Relaxed structures: P4mm BaTiO3(100) on Pbca PdSe2(001)

2 cells of BaTiO3(100) on 1 of PdSe2(001), with [01-1] along [100]; the film is strained by +4.4% and +1.7% in the plane and −1.7% along its normal. The learned potential PET-MAD placed the film on the substrate, for up to three pairs of terminations. DFT then relaxed up to 6 Å on each side of the interface, with the rest of the substrate held and the rest of the film rigid, and the same atoms of each slab alone.

The interface (10 Ba, 30 O, 12 Pd, 24 Se and 10 Ti atoms), relaxed in r2SCAN+rVV10:
86
Lattice="5.7768 0 0 0 5.9009 0 0 0 53.76" pbc="T T F"
Se 3.528 2.279 6.543
Se 5.144 5.23 6.543
Pd 2.916 0.036 7.328
Pd 5.754 2.988 7.333
Se 0.643 0.716 7.987
Se 2.252 3.667 7.988
Se 3.531 0.692 10.354
Se 5.135 3.641 10.355
Pd 0 0 11.059
Pd 2.888 2.95 11.059
Se 0.646 2.25 11.781
Se 2.242 5.2 11.781
Se 3.534 2.25 14.21
Se 5.131 5.2 14.21
Pd 2.888 0 14.931
Pd 0 2.95 14.931
Se 0.646 0.701 15.653
Se 2.242 3.651 15.653
Se 3.534 0.701 18.082
Se 5.131 3.651 18.082
Pd 0 0 18.804
Pd 2.888 2.95 18.804
Se 0.646 2.25 19.526
Se 2.242 5.2 19.526
Se 3.534 2.25 21.955
Se 5.131 5.2 21.955
Pd 2.888 0 22.676
Pd 0 2.95 22.676
Se 0.647 0.701 23.395
Se 2.241 3.651 23.395
Se 3.535 0.751 25.81
Se 5.114 3.701 25.809
Pd 5.762 0.039 26.56
Pd 2.887 2.989 26.56
Se 0.635 2.282 27.265
Se 2.236 5.232 27.264
O 1.573 1.33 29.693
O 4.323 1.438 29.682
O 1.291 4.28 29.693
O 4.317 4.389 29.682
Ti 2.987 0.232 29.778
Ti 5.653 3.183 29.778
Ba 0.041 0.117 31.553
O 5.72 2.909 31.638
Ba 2.822 3.067 31.553
O 2.919 5.86 31.638
Ti 2.896 0.242 33.602
O 1.5 1.431 33.574
O 4.271 1.444 33.597
Ti 5.744 3.192 33.602
O 1.363 4.38 33.574
O 4.369 4.396 33.596
Ba 5.768 0.13 35.531
O 5.759 2.922 35.531
Ba 2.88 3.08 35.531
O 2.87 5.873 35.531
Ti 2.879 0.241 37.486
O 1.49 1.444 37.486
O 4.265 1.429 37.485
Ti 5.767 3.191 37.486
O 1.377 4.38 37.485
O 4.378 4.394 37.486
Ba 5.768 0.13 39.439
O 5.759 2.922 39.44
Ba 2.88 3.08 39.439
O 2.87 5.873 39.44
Ti 2.879 0.241 41.395
O 1.49 1.444 41.395
O 4.265 1.429 41.394
Ti 5.767 3.191 41.395
O 1.377 4.38 41.394
O 4.378 4.394 41.395
Ba 5.768 0.137 43.323
O 5.761 2.917 43.332
Ba 2.879 3.088 43.323
O 2.873 5.868 43.332
Ti 2.878 0.218 45.333
O 1.482 1.473 45.317
O 4.268 1.471 45.317
Ti 5.766 3.168 45.333
O 1.38 4.421 45.317
O 4.371 4.423 45.317
Ba 5.772 0.168 47.124
Ba 2.884 3.119 47.124
O 5.76 2.902 47.193
O 2.872 5.853 47.193

The strained slab of P4mm BaTiO3(100) alone (10 Ba, 30 O and 10 Ti atoms), relaxed in r2SCAN+rVV10:
50
Lattice="5.7768 0 0 0 5.9009 0 0 0 30.72" pbc="T T F"
O 4.222 1.323 6.62
O 1.47 1.365 6.623
O 1.38 4.316 6.622
O 4.405 4.273 6.62
Ti 2.835 0.199 6.729
Ti 0.014 3.15 6.729
Ba 5.735 0.087 8.47
Ba 2.891 3.037 8.47
O 5.776 2.894 8.572
O 2.85 5.845 8.572
Ti 2.861 0.224 10.542
O 1.48 1.42 10.53
O 4.25 1.413 10.522
Ti 5.766 3.175 10.542
O 1.37 4.369 10.531
O 4.377 4.365 10.52
Ba 5.761 0.111 12.47
O 5.752 2.904 12.471
Ba 2.873 3.062 12.47
O 2.864 5.854 12.471
Ti 2.872 0.222 14.425
O 1.483 1.425 14.425
O 4.258 1.411 14.425
Ti 5.76 3.173 14.425
O 1.37 4.362 14.425
O 4.371 4.376 14.425
Ba 5.761 0.111 16.379
O 5.752 2.904 16.379
Ba 2.873 3.062 16.379
O 2.864 5.854 16.379
Ti 2.872 0.222 18.334
O 1.483 1.425 18.334
O 4.258 1.411 18.333
Ti 5.76 3.173 18.334
O 1.37 4.362 18.333
O 4.371 4.376 18.334
Ba 5.761 0.119 20.263
O 5.754 2.899 20.271
Ba 2.872 3.069 20.263
O 2.865 5.85 20.271
Ti 2.871 0.199 22.273
O 1.475 1.455 22.256
O 4.261 1.452 22.256
Ti 5.759 3.15 22.273
O 1.373 4.403 22.256
O 4.364 4.405 22.256
Ba 5.765 0.15 24.063
O 5.753 2.884 24.132
Ba 2.877 3.1 24.063
O 2.865 5.835 24.132

The interface (10 Ba, 30 O, 12 Pd, 24 Se and 10 Ti atoms), relaxed in r2SCAN+rVV10:
86
Lattice="5.7768 0 0 0 5.9009 0 0 0 56" pbc="T T F"
Se 3.528 2.279 7.45
Se 5.144 5.23 7.451
Pd 2.916 0.036 8.235
Pd 5.754 2.988 8.24
Se 0.643 0.716 8.894
Se 2.252 3.667 8.895
Se 3.531 0.692 11.261
Se 5.135 3.641 11.262
Pd 0 0 11.966
Pd 2.888 2.95 11.966
Se 0.646 2.25 12.688
Se 2.242 5.2 12.688
Se 3.534 2.25 15.117
Se 5.131 5.2 15.117
Pd 2.888 0 15.839
Pd 0 2.95 15.839
Se 0.646 0.701 16.56
Se 2.242 3.651 16.56
Se 3.534 0.701 18.989
Se 5.131 3.651 18.989
Pd 0 0 19.711
Pd 2.888 2.95 19.711
Se 0.646 2.25 20.433
Se 2.242 5.2 20.433
Se 3.534 2.25 22.862
Se 5.131 5.2 22.862
Pd 2.888 0 23.584
Pd 0 2.95 23.584
Se 0.645 0.701 24.302
Se 2.242 3.652 24.301
Se 3.51 0.78 26.699
Se 5.095 3.749 26.698
Pd 5.773 0.085 27.39
Pd 2.85 3.04 27.387
Se 0.618 2.331 28.1
Se 2.233 5.272 28.189
O 4.442 1.282 31.045
Ba 4.461 4.015 31.021
O 1.547 4.23 31.012
Ba 1.574 1.089 31.119
Ti 4.453 1.016 32.882
O 0.166 2.732 32.908
O 2.953 2.734 32.904
Ti 1.562 3.979 32.885
O 0.072 5.672 32.913
O 3.053 5.668 32.913
Ba 1.562 1.111 34.9
O 4.445 1.274 34.896
Ba 4.449 4.059 34.887
O 1.557 4.22 34.889
Ti 4.451 1.001 36.825
O 0.174 2.748 36.824
O 2.949 2.763 36.824
Ti 1.563 3.951 36.825
O 0.06 5.713 36.824
O 3.062 5.699 36.824
Ba 1.564 1.112 38.778
O 4.443 1.27 38.779
Ba 4.452 4.063 38.778
O 1.554 4.22 38.779
Ti 4.451 1.001 40.733
O 0.174 2.748 40.733
O 2.949 2.763 40.733
Ti 1.563 3.951 40.733
O 0.06 5.713 40.733
O 3.062 5.699 40.733
Ba 1.564 1.112 42.687
O 4.443 1.27 42.687
Ba 4.452 4.063 42.687
O 1.554 4.22 42.687
Ti 4.448 0.996 44.616
O 0.176 2.757 44.632
O 2.943 2.757 44.631
Ti 1.559 3.946 44.616
O 0.054 5.708 44.631
O 3.065 5.708 44.632
O 4.448 1.272 46.58
O 1.56 4.223 46.58
Ba 1.56 1.125 46.686
Ba 4.449 4.075 46.686
Ti 4.45 1.017 48.429
Ti 1.561 3.967 48.429
O 0.189 2.822 48.54
O 2.935 2.82 48.541
O 0.046 5.771 48.541
O 3.077 5.772 48.54

The strained slab of P4mm BaTiO3(100) alone (10 Ba, 30 O and 10 Ti atoms), relaxed in r2SCAN+rVV10:
50
Lattice="5.7768 0 0 0 5.9009 0 0 0 30.72" pbc="T T F"
O 4.437 1.297 6.598
O 1.549 4.247 6.598
Ba 1.552 1.088 6.669
Ba 4.44 4.039 6.669
Ti 4.439 1.035 8.46
O 0.155 2.735 8.478
O 2.945 2.736 8.478
Ti 1.551 3.985 8.46
O 0.057 5.686 8.478
O 3.043 5.686 8.478
Ba 1.552 1.12 10.479
O 4.436 1.283 10.458
Ba 4.44 4.07 10.479
O 1.548 4.234 10.458
Ti 4.442 1.012 12.401
O 0.164 2.76 12.4
O 2.939 2.774 12.4
Ti 1.553 3.963 12.401
O 0.051 5.725 12.4
O 3.053 5.71 12.4
Ba 1.554 1.124 14.354
O 4.433 1.281 14.354
Ba 4.443 4.074 14.354
O 1.545 4.232 14.354
Ti 4.442 1.012 16.309
O 0.164 2.76 16.309
O 2.939 2.774 16.308
Ti 1.553 3.963 16.309
O 0.051 5.725 16.308
O 3.053 5.71 16.309
Ba 1.554 1.124 18.262
O 4.433 1.281 18.263
Ba 4.443 4.074 18.262
O 1.545 4.232 18.263
Ti 4.438 1.007 20.192
O 0.167 2.768 20.208
O 2.933 2.768 20.207
Ti 1.55 3.958 20.192
O 0.045 5.719 20.207
O 3.055 5.719 20.208
O 4.439 1.284 22.156
O 1.55 4.234 22.156
Ba 1.551 1.136 22.261
Ba 4.439 4.087 22.261
Ti 4.44 1.028 24.005
Ti 1.552 3.979 24.005
O 0.179 2.833 24.116
O 2.925 2.832 24.117
O 0.037 5.782 24.117
O 3.068 5.783 24.116
